Relaxed structures: Ag(111) on LaOCl(001) (matlockite structure)

The metal film is strained to fit the substrate, and the learned potential PET-MAD placed it. DFT then relaxed the substrate's upper half and the film's two nearest planes, with the rest of the film rigid.

The substrate's slab alone (20 Cl, 20 La and 20 O atoms), relaxed in r2SCAN+rVV10:
60
Lattice="4.1015 4.1015 0 -8.203 12.3046 0 0 0 33.2305" pbc="T T F"
Cl -2.052 4.1 5.5
Cl 2.05 4.1 5.5
Cl -2.052 8.202 5.5
Cl -6.153 12.303 5.5
Cl -2.052 12.303 5.5
La -0.002 2.05 6.896
La -0.001 6.151 6.896
La -4.103 10.253 6.896
La -0.002 10.253 6.896
La -4.103 14.354 6.896
O 2.049 2.05 8.108
O -0.002 4.1 8.108
O 4.1 4.1 8.108
O -2.053 6.151 8.108
O 2.049 6.151 8.108
O -4.103 8.202 8.108
O -0.002 8.202 8.108
O -6.154 10.253 8.108
O -2.052 10.253 8.108
O -4.103 12.303 8.108
La -2.052 4.1 9.319
La 2.049 4.1 9.319
La -2.052 8.202 9.319
La -6.154 12.303 9.319
La -2.052 12.303 9.319
Cl 0 2.051 10.651
Cl -4.101 6.152 10.651
Cl 0 6.152 10.651
Cl -4.101 10.254 10.651
Cl -4.101 14.355 10.651
Cl -2.051 4.101 12.461
Cl 2.051 4.101 12.461
Cl -2.051 8.203 12.461
Cl -6.152 12.305 12.461
Cl -2.051 12.305 12.461
La -0.002 2.05 13.79
La -0.001 6.152 13.79
La -4.103 10.253 13.79
La -0.002 10.253 13.79
La -4.103 14.355 13.79
O 2.049 2.05 15
O -0.002 4.101 15
O 4.1 4.101 15
O -2.053 6.151 15
O 2.049 6.151 15
O -4.103 8.202 15
O -0.002 8.202 15
O -6.154 10.253 15
O -2.053 10.253 15
O -4.103 12.304 15
La -2.052 4.101 16.211
La 2.049 4.101 16.211
La -2.052 8.202 16.211
La -6.154 12.304 16.211
La -2.052 12.304 16.211
Cl -0.001 2.05 17.608
Cl -0.001 6.151 17.608
Cl -4.103 10.253 17.608
Cl -0.001 10.253 17.608
Cl -4.103 14.354 17.608

The strained film alone (48 Ag atoms), relaxed in r2SCAN+rVV10:
48
Lattice="4.1015 4.1015 0 -8.203 12.3046 0 0 0 33.2305" pbc="T T F"
Ag 0.578 1.435 19.888
Ag 2.629 3.486 19.888
Ag -0.106 4.169 19.888
Ag -2.84 4.853 19.888
Ag 1.945 6.22 19.888
Ag -0.789 6.904 19.888
Ag -3.523 7.587 19.888
Ag -1.473 9.638 19.888
Ag -4.207 10.322 19.888
Ag -6.942 11.005 19.888
Ag -2.156 12.372 19.888
Ag -4.891 13.056 19.888
Ag 1.064 2.996 22.266
Ag -1.671 3.68 22.266
Ag 3.114 5.047 22.266
Ag 0.38 5.73 22.266
Ag -2.354 6.414 22.266
Ag -0.304 8.465 22.266
Ag -3.038 9.148 22.266
Ag -5.772 9.832 22.266
Ag -0.987 11.199 22.266
Ag -3.722 11.883 22.266
Ag -6.456 12.566 22.266
Ag -4.405 14.617 22.266
Ag -0.508 2.511 24.613
Ag 1.543 4.562 24.613
Ag -1.191 5.245 24.613
Ag -3.925 5.929 24.613
Ag 0.86 7.296 24.613
Ag -1.875 7.98 24.613
Ag -4.609 8.663 24.613
Ag -2.558 10.714 24.613
Ag -5.293 11.398 24.613
Ag -8.027 12.081 24.613
Ag -3.242 13.448 24.613
Ag -5.976 14.132 24.613
Ag 0.632 1.372 26.966
Ag 2.683 3.422 26.966
Ag -0.052 4.106 26.966
Ag -2.786 4.79 26.966
Ag 1.999 6.157 26.966
Ag -0.735 6.84 26.966
Ag -3.47 7.524 26.966
Ag -1.419 9.575 26.966
Ag -4.153 10.258 26.966
Ag -6.888 10.942 26.966
Ag -2.103 12.309 26.966
Ag -4.837 12.993 26.966
